Relaxed surfaces of Ti5S3B4 (P-6m2)

Miller indices refer to the conventional cell with roughly a = 3.1 Å, c = 16.0 Å. A slab's termination, or an adsorbate's site, needn't be the most stable one. Unless it was free, the lattice is the bulk crystal's, which may come from another functional.

A (0001) slab (8 B, 6 S and 10 Ti atoms), relaxed in PBEsol:
24
Lattice="3.1088 0 0 0 5.3846 0 0 0 30.7338" pbc="T T F"
S 1.554 4.435 7.401
Ti 1.554 2.765 9.047
Ti 0 5.331 8.999
B 1.554 0.901 10.514
B 0 1.8 10.502
B 0 3.597 10.556
B 1.554 4.491 10.567
Ti 0 0.013 12.079
Ti 1.554 2.682 12.072
S 0 1.798 13.748
S 1.554 4.49 13.751
Ti 0 0.004 15.365
Ti 1.554 2.696 15.369
S 0 1.797 16.982
S 1.554 4.491 16.985
Ti 1.554 2.706 18.655
Ti 0 5.374 18.662
B 1.554 0.905 20.178
B 0 1.799 20.166
B 0 3.593 20.22
B 1.554 4.493 20.232
Ti 0 0.073 21.687
Ti 1.554 2.639 21.735
S 0 1.743 23.332

A (0001) slab (4 B, 3 S and 5 Ti atoms), relaxed in PBEsol with the first 5 atoms held:
12
Lattice="3.1088 0 0 -1.5544 2.6923 0 0 0 29.0659" pbc="T T F"
S 0 1.795 12.082
Ti 0 0 13.744
B 1.554 0.897 15.281
B 0 1.795 15.28
Ti 0 0 16.814
Ti 0 0 7.385
B 1.554 0.897 8.873
B 0 1.795 8.855
Ti 0 0 10.414
S 0 1.795 18.464
Ti 0 0 20.171
S 0 1.795 21.662

A (10-15) slab (20 B, 15 S and 25 Ti atoms), relaxed in PBEsol with the first 19 atoms held:
60
Lattice="3.1088 0 0 1.5544 20.9355 0 0 0 23.649" pbc="T T F"
B 3.109 3.973 10.103
B 1.554 16.547 10.113
B 3.109 2.818 11.477
S 1.554 7.002 11.474
S 3.109 11.21 11.491
B 1.554 15.394 11.488
S 3.109 19.574 11.483
Ti 1.554 4.571 11.776
Ti 3.109 8.817 11.826
Ti 3.109 17.147 11.788
Ti 3.109 0.488 11.864
Ti 1.554 13.064 11.876
B 1.554 2.242 12.165
B 3.109 14.816 12.175
B 1.554 1.087 13.539
S 3.109 5.271 13.536
S 1.554 17.843 13.544
S 1.554 9.479 13.553
B 3.109 13.662 13.55
S 1.554 2.151 7.246
S 1.554 10.568 7.198
S 3.109 14.763 7.248
B 3.109 6.284 7.498
B 1.554 18.871 7.512
Ti 1.554 7.928 7.715
Ti 3.109 12.305 7.718
Ti 3.109 20.517 7.728
Ti 3.109 3.9 7.818
Ti 1.554 16.502 7.832
B 1.554 5.676 7.988
B 3.109 18.261 8
S 3.109 0.354 9.402
B 1.554 4.545 9.429
S 3.109 8.736 9.39
S 1.554 12.951 9.397
B 3.109 17.13 9.446
Ti 1.554 10.575 9.688
Ti 1.554 2.231 9.752
Ti 3.109 6.297 9.76
Ti 3.109 14.819 9.757
Ti 1.554 18.869 9.768
Ti 3.109 2.817 13.899
Ti 3.109 11.346 13.869
Ti 1.554 15.409 13.927
Ti 3.109 19.7 13.86
Ti 1.554 7.088 13.99
B 3.109 0.495 14.197
B 1.554 13.076 14.21
B 1.554 11.95 15.704
B 1.554 20.301 15.694
Ti 1.554 1.044 15.781
Ti 3.109 5.288 15.847
Ti 3.109 13.639 15.792
S 1.554 3.454 15.882
S 3.109 7.688 15.877
Ti 1.554 9.663 15.896
S 3.109 16.05 15.86
Ti 1.554 18.013 15.881
B 3.109 11.293 16.132
B 3.109 19.642 16.12

A (1 1 -2 10) slab (40 B, 30 S and 50 Ti atoms), relaxed in PBEsol:
120
Lattice="5.3846 0 0 0 22.3316 0 0 0 24.8529" pbc="T T F"
S 4.503 11.634 7.077
S 4.479 16.147 7.141
S 4.487 2.638 7.275
Ti 5.289 13.828 7.424
Ti 0.017 8.985 7.474
Ti 5.379 0.177 7.558
B 4.541 6.943 7.61
B 0.846 6.971 7.623
Ti 5.341 18.319 7.572
B 0.838 20.481 7.594
B 4.534 20.453 7.583
Ti 5.339 4.811 7.667
S 1.85 10.35 8.295
S 1.854 14.891 8.286
S 1.834 1.459 8.441
Ti 2.727 12.633 8.441
B 1.797 5.836 8.53
Ti 2.67 8.011 8.515
B 1.792 19.311 8.455
B 3.582 19.337 8.493
Ti 2.661 21.482 8.543
B 3.588 5.865 8.571
Ti 2.735 17.157 8.574
Ti 2.749 3.689 8.685
Ti 0.013 11.547 9.447
S 4.515 9.277 9.592
S 4.478 13.794 9.563
Ti 0.01 16.079 9.563
B 0.895 18.244 9.633
S 4.484 0.359 9.682
Ti 0.012 2.634 9.691
B 0.9 4.801 9.737
Ti 0.008 6.964 9.744
B 4.484 18.25 9.654
Ti 5.384 20.411 9.714
B 4.491 4.805 9.756
Ti 2.678 10.45 10.614
S 1.781 12.686 10.64
Ti 2.668 14.976 10.698
B 1.79 17.139 10.711
B 3.586 17.14 10.714
Ti 2.685 19.327 10.699
Ti 2.675 1.55 10.817
B 1.795 3.712 10.831
B 3.591 3.715 10.836
Ti 2.691 5.895 10.791
S 1.821 8.193 10.766
S 1.793 21.612 10.782
Ti 5.381 9.347 11.849
S 4.493 11.597 11.758
Ti 5.383 13.883 11.846
B 0.888 16.056 11.81
B 4.484 16.056 11.811
Ti 5.379 18.226 11.816
B 0.89 2.633 11.938
B 4.487 2.634 11.938
Ti 0.003 4.802 11.931
S 4.465 20.517 11.908
Ti 5.38 0.457 11.97
S 4.495 7.102 11.969
S 1.802 10.512 12.884
Ti 2.695 12.812 12.922
B 1.795 14.98 12.915
B 3.583 14.981 12.915
Ti 2.688 17.157 12.882
S 1.773 19.429 12.945
B 1.791 1.559 13.042
B 3.581 1.559 13.043
Ti 2.69 3.732 13.007
Ti 2.689 8.267 13.003
Ti 2.686 21.72 13.037
S 1.801 6.017 13.095
B 0.899 13.899 14.017
B 4.487 13.902 14.022
Ti 5.367 16.065 14.036
B 0.894 0.474 14.139
B 4.482 0.476 14.141
S 4.513 9.421 14.087
Ti 5.383 11.72 14.062
S 4.486 18.334 14.071
Ti 5.36 2.638 14.155
S 4.474 4.929 14.213
Ti 5.37 7.164 14.239
Ti 5.377 20.619 14.154
Ti 2.7 10.65 15.109
B 1.798 12.809 15.097
B 3.592 12.813 15.116
Ti 2.691 19.535 15.139
Ti 2.705 14.981 15.162
S 1.792 17.255 15.171
B 1.792 21.696 15.199
B 3.587 21.702 15.22
Ti 2.703 1.536 15.29
S 1.785 3.821 15.29
S 1.822 8.337 15.261
Ti 2.705 6.068 15.406
Ti 0.056 13.925 16.168
Ti 0.043 0.458 16.279
Ti 5.362 9.603 16.338
B 0.895 11.749 16.282
B 4.49 11.778 16.323
Ti 5.354 18.464 16.31
Ti 0.034 4.982 16.412
S 4.526 16.156 16.412
B 0.89 20.609 16.36
B 4.484 20.635 16.398
S 4.546 2.723 16.567
S 4.543 7.265 16.557
B 3.539 10.643 17.23
B 1.849 10.672 17.243
Ti 2.647 12.804 17.186
Ti 2.686 17.438 17.295
B 1.842 19.493 17.27
B 3.53 19.465 17.259
Ti 2.649 21.627 17.281
Ti 2.596 3.786 17.429
Ti 2.709 8.629 17.379
S 1.795 14.977 17.578
S 1.787 1.468 17.712
S 1.811 5.981 17.776

A (10-13) slab (20 B, 15 S and 25 Ti atoms), relaxed in PBEsol with the first 22 atoms held:
60
Lattice="3.1088 0 0 1.5544 17.9533 0 0 0 26.3216" pbc="T T F"
B 3.109 3.496 11.121
Ti 1.554 1.722 11.232
S 1.554 17.782 11.283
B 1.554 10.42 11.594
Ti 3.109 8.644 11.704
S 1.554 6.756 11.758
S 3.109 13.683 12.233
Ti 1.554 15.531 12.159
Ti 1.554 4.464 12.613
B 3.109 2.689 12.724
Ti 3.109 11.386 13.086
B 1.554 9.612 13.197
B 1.554 2.284 13.525
Ti 3.109 0.511 13.637
S 3.109 16.571 13.688
B 3.109 9.209 13.999
Ti 1.554 7.433 14.109
S 3.109 5.545 14.163
S 1.554 12.472 14.637
Ti 3.109 14.32 14.563
Ti 3.109 3.253 15.018
B 1.554 1.478 15.128
S 3.109 15.944 7.248
Ti 1.554 17.699 7.405
Ti 1.554 6.624 7.897
B 3.109 5.044 8.053
Ti 3.109 13.691 8.38
B 1.554 12.042 8.537
S 1.554 1.065 8.675
B 1.554 4.598 8.689
Ti 3.109 2.924 8.925
B 3.109 11.573 9.146
S 3.109 7.99 9.172
Ti 1.554 9.882 9.376
Ti 3.109 16.731 9.645
S 1.554 14.86 9.819
Ti 3.109 5.683 10.234
B 1.554 3.874 10.357
Ti 1.554 12.596 10.732
B 3.109 10.81 10.821
B 3.109 8.392 15.586
Ti 1.554 10.17 15.55
B 3.109 1.092 15.939
Ti 3.109 17.26 15.967
S 1.554 15.342 16.097
Ti 3.109 6.208 16.437
B 1.554 7.966 16.372
S 1.554 4.316 16.561
Ti 1.554 13.126 17.085
S 3.109 11.195 17.253
Ti 1.554 2.052 17.505
B 3.109 0.271 17.554
Ti 3.109 8.856 17.792
B 1.554 7.204 18.08
B 3.109 17.687 18.167
Ti 1.554 16.079 18.324
B 3.109 6.648 18.647
S 3.109 14.171 18.671
Ti 1.554 4.994 18.791
S 3.109 3.126 19.149
